Relaxed point defects in MgGa2Te4 (I-4)

Each is one defect in a periodic cell, named by the atoms that it adds and removes. Nearby atoms may have rearranged, and its site needn't be the most stable one. Unless it was free, the lattice is the bulk crystal's, which may come from another functional.

One Te vacancy (Ga16Mg8Te31, charge +2), relaxed in r2SCAN:
55
Lattice="-12.4478 0 0 0 -12.4478 0 -6.2239 -6.2239 11.8099" pbc="T T T"
Ga -3.165 -9.369 0.028
Mg -6.194 -6.184 0.003
Ga -3.142 -3.166 0.031
Ga -9.279 -3.149 0.034
Mg -6.148 -0.079 0.083
Te -1.687 -7.751 1.534
Te -7.909 -7.796 1.628
Te -10.723 -4.66 1.635
Te -7.894 -1.598 1.628
Te -1.718 -1.614 1.646
Te -4.51 -10.902 1.666
Te -4.537 -4.686 1.654
Ga -6.199 -9.364 2.979
Ga -12.413 -3.117 2.956
Ga -6.231 -3.145 2.967
Ga -12.885 -8.982 3.403
Te -10.902 -13.814 4.239
Te -4.731 -13.891 4.316
Te -14.022 -11.059 4.335
Te -7.802 -10.994 4.281
Te -10.918 -7.645 4.347
Te -4.705 -7.643 4.303
Te -13.959 -4.779 4.305
Te -7.763 -4.81 4.323
Mg -9.327 -15.513 5.868
Ga -12.385 -12.457 5.934
Ga -6.269 -12.446 5.887
Mg -3.176 -9.319 5.949
Ga -6.232 -6.226 5.921
Mg -3.115 -3.107 5.894
Mg -9.325 -9.362 5.971
Ga -12.449 -6.146 5.956
Te -13.871 -13.977 7.487
Te -7.64 -13.99 7.52
Te -4.86 -10.894 7.503
Te -13.848 -7.764 7.497
Te -7.647 -7.754 7.546
Te -4.801 -4.676 7.506
Te -11.003 -4.623 7.512
Te -11.018 -10.915 7.554
Ga -15.545 -12.387 8.759
Ga -15.569 -6.227 8.776
Ga -9.348 -6.192 8.834
Ga -9.32 -12.465 8.866
Te -17.037 -14.145 10.13
Te -13.916 -17.124 10.174
Te -7.808 -16.956 10.215
Te -10.867 -14.127 10.228
Te -14.02 -10.777 10.189
Te -7.804 -10.791 10.242
Te -16.979 -7.956 10.177
Te -10.831 -7.906 10.208
Ga -15.067 -15.223 11.39
Mg -6.613 -6.688 11.388
Mg -18.571 -12.424 11.797

One Te vacancy (Ga16Mg8Te31, charge -2), relaxed in r2SCAN:
55
Lattice="-12.4478 0 0 0 -12.4478 0 -6.2239 -6.2239 11.8099" pbc="T T T"
Ga -9.673 -9.92 0.015
Ga -3.123 -9.27 0.017
Mg -12.461 -6.306 0.044
Ga -9.378 -3.057 0.033
Ga -3.037 -3.034 0.004
Mg -6.336 -6.268 0.065
Mg -11.938 -11.712 0.44
Te -8.033 -8.031 1.461
Te -1.536 -1.462 1.51
Te -4.546 -10.872 1.589
Te -10.779 -4.634 1.625
Te -4.533 -4.598 1.567
Te -7.857 -1.547 1.588
Te -1.682 -7.861 1.656
Ga -12.449 -9.895 2.581
Ga -6.282 -9.327 2.874
Ga -12.46 -3.056 2.922
Ga -6.198 -3.09 2.953
Te -11.056 -7.927 4.14
Te -4.732 -7.653 4.245
Te -4.695 -13.875 4.349
Te -10.961 -13.796 4.286
Te -7.764 -10.987 4.319
Te -13.934 -4.751 4.323
Te -7.747 -4.789 4.261
Te -14.163 -11.104 4.396
Mg -9.333 -15.514 5.826
Ga -12.384 -6.36 5.793
Ga -12.541 -12.412 5.927
Ga -6.243 -12.413 5.938
Mg -9.375 -9.285 5.876
Mg -3.17 -9.325 5.885
Ga -6.206 -6.214 5.881
Mg -15.524 -15.548 5.953
Te -10.913 -4.774 7.395
Te -7.677 -13.983 7.507
Te -11.022 -10.897 7.501
Te -13.868 -7.825 7.459
Te -7.62 -7.76 7.491
Te -4.752 -4.722 7.501
Te -13.886 -13.963 7.584
Te -4.828 -10.862 7.553
Ga -15.456 -6.244 8.849
Ga -15.613 -12.431 8.905
Ga -9.364 -12.435 8.865
Ga -9.205 -6.171 8.891
Te -13.933 -16.975 10.067
Te -10.904 -14.093 10.217
Te -7.802 -10.8 10.241
Te -14.073 -10.72 10.248
Te -10.785 -7.845 10.191
Te -7.729 -16.938 10.319
Te -17.062 -14.107 10.253
Te -17.087 -7.588 10.466
Mg -12.439 -18.621 11.734

One Te vacancy (Ga16Mg8Te31, charge +1, atomic moments summing to 0.5 μB), relaxed in r2SCAN:
55
Lattice="-12.4478 0 0 0 -12.4478 0 -6.2239 -6.2239 11.8099" pbc="T T T"
Ga -3.133 -9.314 0.028
Mg -12.403 -6.233 -0.001
Mg -6.167 -6.19 0.01
Ga -9.267 -3.172 0.025
Ga -3.144 -3.181 0.023
Mg -6.144 -0.08 0.101
Te -1.746 -7.701 1.508
Te -4.511 -10.873 1.641
Te -7.901 -7.799 1.621
Te -10.731 -4.674 1.605
Te -7.899 -1.609 1.629
Te -1.699 -1.624 1.611
Te -4.533 -4.678 1.677
Ga -12.394 -3.117 2.944
Ga -6.199 -9.366 2.983
Ga -6.233 -3.144 2.984
Ga -13.297 -8.633 3.861
Te -4.714 -13.893 4.309
Te -10.896 -13.834 4.256
Te -14.02 -11.163 4.268
Te -7.79 -10.995 4.301
Te -4.705 -7.671 4.33
Te -10.877 -7.639 4.31
Te -13.918 -4.784 4.304
Te -7.763 -4.821 4.332
Mg -9.322 -15.522 5.878
Ga -12.44 -12.463 5.906
Ga -6.239 -12.44 5.895
Mg -15.54 -9.402 5.877
Mg -9.349 -9.325 5.948
Ga -12.336 -6.152 5.921
Ga -6.228 -6.238 5.933
Mg -15.539 -3.117 5.88
Te -13.873 -14.007 7.511
Te -7.631 -13.986 7.512
Te -11.026 -10.924 7.511
Te -4.833 -10.883 7.501
Te -13.809 -7.768 7.452
Te -4.776 -4.687 7.498
Te -10.996 -4.6 7.544
Te -7.657 -7.745 7.564
Ga -15.528 -6.256 8.734
Ga -9.342 -12.463 8.84
Ga -15.546 -12.406 8.762
Ga -9.351 -6.174 8.855
Te -17.04 -14.147 10.145
Te -13.917 -17.148 10.182
Te -7.798 -16.948 10.213
Te -10.879 -14.126 10.204
Te -14 -10.795 10.186
Te -7.819 -10.795 10.214
Te -16.943 -7.966 10.157
Te -10.846 -7.909 10.212
Mg -6.622 -6.72 11.313
Ga -15.056 -15.226 11.379

One Mg vacancy (Ga16Mg7Te32, charge -2), relaxed in r2SCAN:
55
Lattice="-12.4478 0 0 0 -12.4478 0 -6.2239 -6.2239 11.8099" pbc="T T T"
Ga -9.37 -9.392 0.06
Ga -3.077 -3.068 0.057
Te -10.905 -10.928 1.446
Te -1.541 -1.529 1.434
Te -4.534 -10.862 1.591
Te -7.897 -7.802 1.592
Te -1.685 -7.797 1.587
Te -4.538 -4.656 1.606
Te -10.746 -4.65 1.586
Te -7.888 -1.598 1.573
Ga -6.23 -9.353 2.924
Ga -12.376 -9.348 2.859
Ga -12.508 -3.097 2.851
Ga -6.219 -3.11 2.932
Te -10.95 -13.91 4.278
Te -4.686 -13.877 4.294
Te -13.95 -10.974 4.278
Te -7.77 -11.017 4.295
Te -4.722 -7.684 4.321
Te -10.922 -7.648 4.301
Te -13.964 -4.785 4.299
Te -7.741 -4.772 4.322
Mg -9.361 -15.556 5.905
Ga -12.449 -12.443 5.865
Ga -6.228 -12.449 5.907
Mg -15.536 -9.336 5.909
Mg -9.329 -9.31 5.896
Ga -12.446 -6.221 5.91
Ga -6.23 -6.226 5.935
Mg -3.109 -3.129 5.893
Te -13.884 -13.971 7.484
Te -7.642 -14.017 7.515
Te -10.989 -10.937 7.477
Te -4.795 -10.899 7.508
Te -13.871 -7.761 7.514
Te -7.668 -7.749 7.528
Te -11.002 -4.703 7.514
Te -4.755 -4.717 7.511
Ga -9.323 -12.467 8.856
Ga -15.561 -12.444 8.854
Ga -15.573 -6.288 8.934
Ga -9.299 -6.171 8.941
Te -14.029 -16.977 10.214
Te -17.059 -14.117 10.222
Te -10.857 -14.125 10.212
Te -14.041 -10.767 10.208
Te -7.83 -10.782 10.213
Te -10.858 -7.914 10.216
Te -7.742 -17.145 10.376
Te -17.153 -7.738 10.365
Ga -15.627 -9.289 11.741
Ga -9.272 -15.597 11.753
Mg -18.665 -12.445 11.808
Mg -12.444 -12.443 11.803
Mg -12.438 -6.219 11.799

One Mg vacancy (Ga16Mg7Te32, charge -1, atomic moments summing to 0.6 μB), relaxed in r2SCAN:
55
Lattice="-12.4478 0 0 0 -12.4478 0 -6.2239 -6.2239 11.8099" pbc="T T T"
Ga -9.36 -9.362 0.05
Ga -3.106 -3.082 0.017
Te -10.882 -10.934 1.43
Te -1.515 -1.523 1.375
Te -4.543 -10.857 1.596
Te -7.902 -7.789 1.599
Te -1.693 -7.793 1.579
Te -10.741 -4.674 1.604
Te -4.516 -4.646 1.617
Te -7.888 -1.587 1.602
Ga -12.419 -9.376 2.84
Ga -6.232 -9.339 2.932
Ga -12.481 -3.1 2.852
Ga -6.204 -3.105 2.947
Te -10.943 -13.893 4.263
Te -4.657 -13.868 4.291
Te -13.971 -11.006 4.268
Te -7.765 -11.01 4.299
Te -10.954 -7.691 4.294
Te -4.717 -7.667 4.314
Te -13.97 -4.765 4.295
Te -7.732 -4.772 4.319
Mg -9.352 -15.544 5.887
Ga -12.451 -12.446 5.864
Ga -6.213 -12.429 5.901
Mg -15.533 -9.327 5.889
Mg -9.334 -9.311 5.905
Ga -12.455 -6.219 5.908
Ga -6.231 -6.229 5.937
Mg -15.558 -3.124 5.921
Te -13.871 -13.971 7.496
Te -7.634 -14.001 7.503
Te -11.005 -10.929 7.476
Te -4.772 -10.887 7.511
Te -7.659 -7.76 7.533
Te -13.902 -7.744 7.528
Te -10.985 -4.703 7.499
Te -4.788 -4.702 7.53
Ga -9.332 -12.461 8.839
Ga -15.545 -12.439 8.861
Ga -9.316 -6.202 8.931
Ga -15.597 -6.244 8.956
Te -14.027 -16.972 10.219
Te -17.061 -14.114 10.207
Te -10.851 -14.135 10.194
Te -14.025 -10.751 10.21
Te -7.826 -10.78 10.2
Te -10.894 -7.924 10.201
Te -7.756 -17.209 10.429
Te -17.16 -7.792 10.385
Mg -12.442 -18.666 11.808
Ga -9.288 -15.588 11.758
Mg -18.665 -12.449 11.8
Mg -12.427 -12.445 11.808
Ga -15.591 -9.32 11.793

One Ga vacancy (Ga15Mg8Te32, charge -3), relaxed in r2SCAN:
55
Lattice="-12.4478 0 0 0 -12.4478 0 -6.2239 -6.2239 11.8099" pbc="T T T"
Mg -6.216 -12.438 0.001
Ga -9.385 -9.36 0.023
Mg -12.448 -6.226 0.008
Ga -3.074 -3.102 0.023
Mg -12.455 -12.443 0.081
Te -4.503 -10.862 1.587
Te -7.869 -7.822 1.569
Te -1.702 -7.764 1.575
Te -10.732 -4.701 1.578
Te -4.58 -4.653 1.576
Te -7.917 -1.575 1.587
Te -10.803 -10.845 1.665
Te -1.636 -1.634 1.654
Ga -6.208 -9.362 2.947
Ga -6.233 -3.098 2.946
Ga -12.326 -3.142 3.044
Ga -12.57 -9.333 3.05
Te -4.695 -13.898 4.297
Te -7.755 -10.992 4.302
Te -4.705 -7.68 4.326
Te -10.911 -7.616 4.293
Te -13.991 -4.832 4.3
Te -7.754 -4.764 4.325
Te -11.112 -13.903 4.476
Te -13.805 -11.003 4.494
Mg -9.386 -15.465 5.846
Ga -6.227 -12.45 5.905
Mg -15.525 -9.43 5.853
Ga -12.453 -6.232 5.911
Ga -6.225 -6.219 5.906
Mg -15.469 -15.519 5.956
Mg -9.397 -9.349 5.956
Te -13.915 -13.798 7.339
Te -10.976 -11.063 7.308
Te -7.62 -14.001 7.508
Te -4.847 -10.897 7.513
Te -13.882 -7.786 7.516
Te -7.651 -7.756 7.508
Te -11.012 -4.683 7.505
Te -4.762 -4.694 7.483
Ga -9.309 -12.305 8.742
Ga -15.61 -12.577 8.761
Ga -15.533 -6.229 8.842
Ga -9.358 -6.232 8.838
Te -10.827 -14.06 10.134
Te -14.038 -16.974 10.216
Te -7.833 -17.027 10.236
Te -17.148 -14.163 10.246
Te -14.1 -10.822 10.156
Te -7.761 -10.741 10.244
Te -17.077 -7.859 10.246
Te -10.859 -7.913 10.22
Mg -12.457 -12.448 11.729
Ga -9.358 -15.492 11.776
Ga -15.55 -9.377 11.797

One Ga vacancy (Ga15Mg8Te32, charge -2, atomic moments summing to 0.6 μB), relaxed in r2SCAN:
55
Lattice="-12.4478 0 0 0 -12.4478 0 -6.2239 -6.2239 11.8099" pbc="T T T"
Mg -6.224 -12.443 0.007
Ga -9.383 -9.349 0.012
Mg -0.009 -6.21 0.009
Ga -3.089 -3.113 0.024
Mg -12.451 -12.438 0.061
Te -4.506 -10.864 1.594
Te -7.88 -7.818 1.569
Te -1.699 -7.774 1.583
Te -10.76 -4.655 1.606
Te -4.575 -4.657 1.587
Te -7.924 -1.586 1.598
Te -1.65 -1.606 1.647
Te -10.801 -10.84 1.652
Ga -6.216 -9.353 2.94
Ga -12.539 -9.322 3.044
Ga -6.232 -3.107 2.953
Ga -12.373 -3.099 3.066
Te -4.693 -13.897 4.298
Te -7.759 -11.004 4.288
Te -4.704 -7.675 4.313
Te -10.907 -7.603 4.296
Te -13.989 -4.805 4.315
Te -7.751 -4.787 4.32
Te -10.977 -13.872 4.429
Te -13.738 -11.007 4.538
Mg -3.086 -9.419 5.84
Mg -9.358 -15.523 5.881
Ga -6.222 -12.444 5.894
Mg -9.373 -9.338 5.927
Ga -12.455 -6.227 5.915
Ga -6.224 -6.23 5.913
Mg -15.504 -15.526 5.97
Te -13.898 -13.84 7.348
Te -11.021 -11.042 7.305
Te -7.615 -14.001 7.502
Te -4.837 -10.894 7.502
Te -13.889 -7.782 7.505
Te -7.654 -7.768 7.516
Te -11.026 -4.687 7.521
Te -4.778 -4.702 7.5
Ga -15.584 -12.546 8.743
Ga -9.333 -12.368 8.729
Ga -9.361 -6.239 8.845
Ga -15.541 -6.232 8.851
Te -10.848 -14.081 10.139
Te -14.041 -16.983 10.219
Te -7.834 -17.025 10.226
Te -17.124 -14.128 10.233
Te -14.087 -10.814 10.161
Te -7.807 -10.758 10.215
Te -17.085 -7.873 10.238
Te -10.873 -7.934 10.213
Mg -12.458 -12.449 11.74
Ga -9.352 -15.504 11.779
Ga -15.559 -9.37 11.8

One interstitial Te atom (Ga16Mg8Te33, charge -2), loosely relaxed in r2SCAN:
57
Lattice="-12.4478 0 0 0 -12.4478 0 -6.2239 -6.2239 11.8099" pbc="T T T"
Mg -12.432 -6.133 0.049
Ga -2.972 -3.137 0.484
Te -1.499 -0.866 1.148
Te -7.956 -7.773 1.545
Te -5.144 -4.894 1.508
Te -7.972 -1.531 1.524
Te -10.707 -10.9 1.588
Te -4.519 -10.828 1.562
Te -1.65 -7.828 1.59
Te -10.839 -4.378 1.551
Ga -12.519 -2.485 2.558
Ga -12.468 -9.427 2.914
Ga -6.204 -9.256 2.87
Te -2.12 -4.095 2.871
Ga -6.515 -3.253 2.928
Te -4.854 -14.009 4.159
Te -7.741 -10.967 4.19
Te -10.916 -13.631 4.295
Te -14.047 -10.974 4.346
Te -10.863 -7.804 4.262
Te -4.731 -7.604 4.317
Te -8.028 -4.79 4.471
Te -12.811 -4.36 5.357
Mg -2.987 -3.197 5.528
Ga -6.348 -12.566 5.757
Mg -9.276 -9.403 5.928
Mg -3.258 -9.359 5.925
Ga -6.319 -6.201 5.911
Ga -12.49 -12.353 5.954
Mg -9.925 -3.267 5.974
Ga -12.211 -6.672 6.188
Te -7.891 -14.032 7.307
Te -4.642 -4.674 7.304
Te -14.048 -13.932 7.416
Te -4.98 -11.01 7.401
Te -7.521 -7.888 7.548
Te -11.027 -10.852 7.57
Te -13.905 -8 7.595
Te -10.874 -5.173 7.892
Ga -15.466 -6.214 8.72
Ga -15.717 -12.448 8.778
Ga -9.305 -12.424 8.856
Ga -9.05 -6.466 9.18
Te -7.685 -16.808 9.993
Te -17.021 -7.888 10.016
Te -10.832 -14.198 10.103
Te -14.143 -10.821 10.093
Te -14.022 -16.979 10.179
Te -17.156 -14.113 10.242
Te -7.863 -10.795 10.295
Te -10.681 -8.003 10.495
Mg -18.354 -18.372 11.421
Mg -12.654 -12.638 11.529
Ga -9.257 -15.571 11.742
Ga -15.552 -9.294 11.709
Ga -15.577 -15.565 11.804
Mg -12.401 -6.228 11.777

One interstitial Te atom (Ga16Mg8Te33, charge -1, atomic moments summing to 0.6 μB), loosely relaxed in r2SCAN:
57
Lattice="-12.4478 0 0 0 -12.4478 0 -6.2239 -6.2239 11.8099" pbc="T T T"
Mg -12.423 -6.169 0.046
Ga -2.998 -3.18 0.342
Te -1.636 -1.005 1.257
Te -7.967 -7.792 1.542
Te -5.012 -4.755 1.498
Te -7.97 -1.504 1.508
Te -10.727 -10.909 1.577
Te -4.54 -10.838 1.551
Te -1.658 -7.837 1.575
Te -10.842 -4.405 1.558
Ga -12.522 -2.573 2.594
Ga -12.465 -9.418 2.906
Ga -6.224 -9.279 2.874
Ga -6.468 -3.147 2.939
Te -2.08 -4.254 3.065
Te -4.828 -13.939 4.192
Te -7.761 -10.988 4.192
Te -10.925 -13.672 4.291
Te -14.034 -10.972 4.333
Te -10.873 -7.784 4.26
Te -4.722 -7.605 4.264
Te -7.959 -4.78 4.395
Te -12.849 -4.387 5.376
Mg -3.039 -3.159 5.6
Ga -6.334 -12.514 5.794
Ga -12.488 -12.359 5.944
Mg -9.288 -9.404 5.906
Mg -3.247 -9.344 5.898
Ga -6.284 -6.2 5.871
Mg -9.764 -3.231 5.955
Ga -12.228 -6.709 6.201
Te -4.678 -4.675 7.327
Te -7.83 -14.016 7.354
Te -14.033 -13.916 7.429
Te -4.957 -10.966 7.425
Te -7.531 -7.864 7.496
Te -11.027 -10.855 7.558
Te -13.925 -8.012 7.625
Te -10.884 -5.093 7.828
Ga -15.501 -6.217 8.741
Ga -15.705 -12.436 8.791
Ga -9.319 -12.427 8.848
Ga -9.054 -6.428 9.094
Te -7.687 -16.827 10.018
Te -10.843 -14.176 10.12
Te -14.129 -10.821 10.125
Te -17.052 -7.887 10.055
Te -14.032 -16.981 10.156
Te -17.164 -14.12 10.208
Te -7.831 -10.797 10.274
Te -10.695 -7.978 10.382
Mg -18.472 -18.456 11.506
Mg -12.61 -12.599 11.593
Ga -9.281 -15.579 11.74
Ga -15.556 -9.292 11.717
Mg -12.398 -6.228 11.738
Ga -15.594 -15.574 11.766

One interstitial Mg atom (Ga16Mg9Te32, charge +2), relaxed in r2SCAN:
57
Lattice="-12.4478 0 0 0 -12.4478 0 -6.2239 -6.2239 11.8099" pbc="T T T"
Ga -9.345 -9.35 0.006
Te -1.523 -7.913 1.429
Te -4.699 -4.54 1.433
Te -10.742 -10.907 1.616
Te -4.52 -10.895 1.618
Te -7.922 -7.8 1.605
Te -10.745 -4.653 1.609
Te -1.7 -1.569 1.603
Te -7.925 -1.549 1.598
Ga -6.285 -9.408 2.872
Mg -3.113 -6.23 2.941
Ga -12.387 -3.047 2.873
Ga -12.377 -9.404 3.022
Ga -6.297 -3.044 3.015
Te -10.903 -13.862 4.295
Te -4.701 -13.858 4.296
Te -13.977 -11.03 4.302
Te -7.777 -11.028 4.301
Te -10.91 -7.639 4.295
Te -7.764 -4.803 4.293
Te -4.792 -7.811 4.468
Te -13.882 -4.642 4.465
Mg -9.346 -15.557 5.905
Ga -12.439 -12.455 5.909
Ga -6.241 -12.442 5.91
Mg -9.32 -9.328 5.911
Mg -3.183 -15.463 6.001
Mg -15.485 -9.429 6.01
Ga -12.4 -6.304 5.981
Ga -6.274 -6.143 5.98
Te -13.849 -13.976 7.531
Te -7.649 -13.997 7.505
Te -11.018 -10.906 7.493
Te -4.813 -10.933 7.525
Te -7.641 -7.759 7.524
Te -11.018 -4.693 7.513
Te -4.788 -4.681 7.548
Te -13.871 -7.773 7.561
Ga -15.559 -12.456 8.844
Ga -9.341 -12.453 8.813
Ga -9.338 -6.228 8.841
Ga -15.555 -6.221 8.9
Te -14.022 -16.979 10.216
Te -7.82 -16.999 10.188
Te -17.067 -14.142 10.191
Te -10.88 -14.127 10.168
Te -7.804 -10.765 10.159
Te -14.063 -10.749 10.182
Te -17.104 -7.901 10.214
Te -10.867 -7.896 10.185
Ga -9.419 -15.622 11.732
Mg -12.545 -12.513 11.705
Mg -18.58 -12.372 11.706
Ga -9.266 -9.276 11.722
Mg -6.226 -18.658 11.806
Ga -15.56 -9.32 11.806
Mg -12.445 -6.229 11.801

One interstitial Mg atom (Ga16Mg9Te32, charge +1, atomic moments summing to 0.6 μB), loosely relaxed in r2SCAN:
57
Lattice="-12.4478 0 0 0 -12.4478 0 -6.2239 -6.2239 11.8099" pbc="T T T"
Mg -12.425 -12.423 0.004
Ga -9.322 -3.054 0.004
Mg -6.239 -0.041 0.006
Te -4.695 -4.526 1.448
Te -1.505 -7.93 1.472
Te -10.716 -10.918 1.617
Te -4.525 -10.874 1.58
Te -7.906 -7.822 1.558
Te -10.756 -4.638 1.574
Te -1.695 -1.595 1.559
Te -7.937 -1.54 1.632
Ga -6.278 -9.401 2.869
Mg -3.113 -6.228 2.923
Ga -12.394 -3.049 2.867
Ga -6.311 -3.053 3.148
Ga -12.341 -9.438 3.152
Te -10.93 -13.865 4.308
Te -4.603 -13.742 4.289
Te -14.098 -11.126 4.291
Te -7.764 -11.008 4.318
Te -10.809 -7.534 4.292
Te -7.92 -4.902 4.292
Te -4.81 -7.797 4.463
Te -13.881 -4.635 4.466
Ga -12.502 -12.462 5.906
Ga -6.191 -12.42 5.905
Mg -9.309 -9.284 5.911
Mg -9.383 -3.139 5.909
Mg -3.176 -15.413 5.991
Mg -15.516 -9.458 5.99
Ga -12.357 -6.282 5.975
Ga -6.35 -6.142 5.968
Te -7.64 -14.006 7.453
Te -11.019 -10.904 7.45
Te -13.868 -7.786 7.505
Te -4.793 -4.675 7.495
Te -13.845 -13.986 7.583
Te -4.822 -10.914 7.576
Te -7.637 -7.764 7.576
Te -11.046 -4.672 7.571
Ga -9.328 -12.454 8.763
Ga -15.559 -6.233 8.843
Ga -15.558 -12.447 8.873
Ga -9.347 -6.221 8.863
Te -7.776 -10.792 10.117
Te -14.011 -17.016 10.179
Te -7.811 -16.994 10.197
Te -17.065 -14.156 10.193
Te -10.861 -14.106 10.155
Te -14.053 -10.736 10.197
Te -17.098 -7.89 10.196
Te -10.868 -7.907 10.189
Ga -9.391 -15.578 11.736
Mg -12.508 -12.49 11.712
Mg -18.599 -12.409 11.715
Ga -9.266 -9.339 11.7
Ga -15.561 -15.623 11.793

One interstitial Ga atom (Ga17Mg8Te32, charge +3), relaxed in r2SCAN:
57
Lattice="-12.4478 0 0 0 -12.4478 0 -6.2239 -6.2239 11.8099" pbc="T T T"
Ga -9.348 -9.343 0.01
Ga -9.336 -3.106 0.003
Te -1.589 -7.837 1.478
Te -4.635 -4.616 1.476
Te -10.784 -10.874 1.615
Te -4.502 -10.887 1.612
Te -7.93 -7.783 1.613
Te -10.735 -4.675 1.618
Te -7.884 -1.58 1.59
Te -1.717 -1.569 1.605
Ga -6.264 -9.386 2.828
Ga -12.409 -3.072 2.825
Ga -3.114 -6.229 2.945
Ga -12.388 -9.392 3.067
Ga -6.287 -3.055 3.052
Te -10.949 -13.916 4.291
Te -4.69 -13.851 4.286
Te -13.993 -11.041 4.293
Te -7.734 -10.976 4.298
Te -10.912 -7.627 4.301
Te -7.761 -4.814 4.295
Te -4.715 -7.74 4.431
Te -13.95 -4.718 4.427
Ga -12.444 -12.462 5.903
Ga -6.235 -12.435 5.904
Mg -9.309 -9.317 5.916
Mg -9.358 -3.122 5.908
Mg -3.214 -15.459 6.009
Mg -15.448 -9.435 6.023
Ga -12.412 -6.355 6.012
Ga -6.261 -6.095 6.003
Te -13.857 -13.985 7.523
Te -7.644 -14.001 7.482
Te -11.023 -10.903 7.472
Te -4.808 -10.92 7.516
Te -7.616 -7.748 7.523
Te -11.043 -4.702 7.513
Te -13.869 -7.798 7.608
Te -4.79 -4.657 7.586
Ga -15.562 -12.455 8.847
Ga -9.337 -12.449 8.777
Ga -9.333 -6.226 8.848
Ga -15.562 -6.225 8.915
Te -10.889 -14.12 10.124
Te -7.795 -10.768 10.123
Te -14.03 -16.985 10.233
Te -7.822 -16.965 10.191
Te -17.083 -14.145 10.196
Te -14.053 -10.753 10.19
Te -17.104 -7.902 10.235
Te -10.857 -7.923 10.188
Ga -9.461 -15.599 11.71
Mg -12.551 -12.545 11.692
Mg -18.576 -12.342 11.694
Ga -9.223 -9.29 11.709
Mg -6.242 -18.651 11.802
Mg -12.428 -6.235 11.795

One interstitial Ga atom (Ga17Mg8Te32, charge +1), loosely relaxed in r2SCAN:
57
Lattice="-12.4478 0 0 0 -12.4478 0 -6.2239 -6.2239 11.8099" pbc="T T T"
Mg -6.232 -12.414 0.025
Ga -9.369 -9.351 0.031
Te -1.564 -7.889 1.484
Te -4.65 -4.474 1.538
Te -10.785 -10.904 1.622
Te -4.533 -10.829 1.627
Te -7.96 -7.802 1.632
Te -10.762 -4.625 1.613
Te -7.948 -1.55 1.583
Te -1.681 -1.553 1.618
Ga -4.343 -7.366 1.799
Ga -12.423 -9.397 3.024
Ga -6.353 -9.411 2.993
Ga -12.462 -3.112 2.954
Ga -6.307 -3.018 3.012
Te -10.946 -13.886 4.317
Te -4.703 -13.841 4.298
Te -7.832 -11.094 4.346
Te -14.009 -11.032 4.325
Te -10.943 -7.643 4.296
Te -14.018 -4.81 4.253
Te -7.782 -4.778 4.304
Te -4.82 -7.802 4.531
Mg -9.355 -15.544 5.926
Ga -12.466 -12.464 5.928
Ga -6.231 -12.464 5.936
Mg -9.38 -9.337 5.904
Ga -12.49 -6.208 5.888
Mg -3.112 -3.108 5.864
Mg -15.493 -9.406 6.033
Ga -6.295 -6.13 5.989
Te -13.901 -14.003 7.512
Te -7.653 -13.994 7.533
Te -11.052 -10.908 7.516
Te -4.816 -10.94 7.548
Te -7.701 -7.757 7.504
Te -13.861 -7.734 7.538
Te -11.055 -4.683 7.489
Te -4.77 -4.654 7.52
Ga -9.351 -12.44 8.815
Ga -9.404 -6.242 8.818
Ga -15.585 -12.485 8.868
Ga -15.547 -6.202 8.871
Te -7.798 -17.052 10.134
Te -10.87 -14.135 10.139
Te -14.039 -16.963 10.233
Te -17.114 -14.143 10.233
Te -14.062 -10.776 10.189
Te -7.848 -10.748 10.197
Te -17.093 -7.888 10.188
Te -10.914 -7.88 10.213
Ga -9.32 -15.629 11.686
Mg -12.496 -12.465 11.766
Mg -18.632 -12.358 11.76
Ga -15.579 -9.328 11.793
Ga -9.31 -9.243 11.773
Mg -6.224 -6.238 11.803

One interstitial Ga atom (Ga17Mg8Te32, charge +2, atomic moments summing to 0.6 μB), relaxed in r2SCAN:
57
Lattice="-12.4478 0 0 0 -12.4478 0 -6.2239 -6.2239 11.8099" pbc="T T T"
Te -1.543 -7.898 1.411
Te -4.662 -4.578 1.465
Te -10.761 -10.89 1.601
Te -4.524 -10.9 1.62
Te -7.945 -7.801 1.609
Te -10.726 -4.644 1.617
Te -7.901 -1.571 1.584
Te -1.698 -1.554 1.618
Ga -6.341 -9.453 2.864
Ga -12.332 -2.991 2.873
Ga -12.392 -9.394 3.017
Ga -3.071 -6.243 3.036
Ga -6.284 -3.059 3.024
Te -4.705 -13.852 4.296
Te -10.849 -13.816 4.302
Te -7.826 -11.076 4.294
Te -13.984 -11.03 4.295
Te -10.923 -7.631 4.288
Te -7.767 -4.806 4.292
Te -4.851 -7.852 4.446
Te -13.825 -4.566 4.47
Mg -9.34 -15.558 5.915
Ga -12.424 -12.437 5.903
Ga -6.261 -12.448 5.913
Mg -9.332 -9.333 5.897
Mg -3.193 -15.453 6.003
Mg -15.497 -9.424 5.997
Ga -12.408 -6.294 5.981
Ga -6.277 -6.149 5.974
Te -13.839 -13.975 7.513
Te -7.643 -14.009 7.524
Te -11.029 -10.887 7.507
Te -4.813 -10.936 7.518
Te -7.635 -7.776 7.507
Te -11.012 -4.702 7.517
Te -4.794 -4.684 7.542
Te -13.882 -7.771 7.551
Ga -15.551 -12.46 8.839
Ga -9.344 -12.448 8.802
Ga -9.33 -6.248 8.841
Ga -15.56 -6.221 8.898
Te -7.801 -10.765 10.148
Te -14.027 -16.982 10.216
Te -7.831 -16.997 10.188
Te -17.079 -14.136 10.184
Te -10.888 -14.12 10.153
Te -14.049 -10.754 10.182
Te -17.102 -7.898 10.217
Te -10.857 -7.92 10.2
Ga -9.444 -15.618 11.723
Mg -12.544 -12.527 11.722
Mg -18.569 -12.347 11.706
Ga -9.241 -9.293 11.744
Mg -6.24 -18.657 11.803
Ga -15.577 -15.565 11.806
Ga -15.554 -9.326 11.798
Mg -12.433 -6.233 11.794
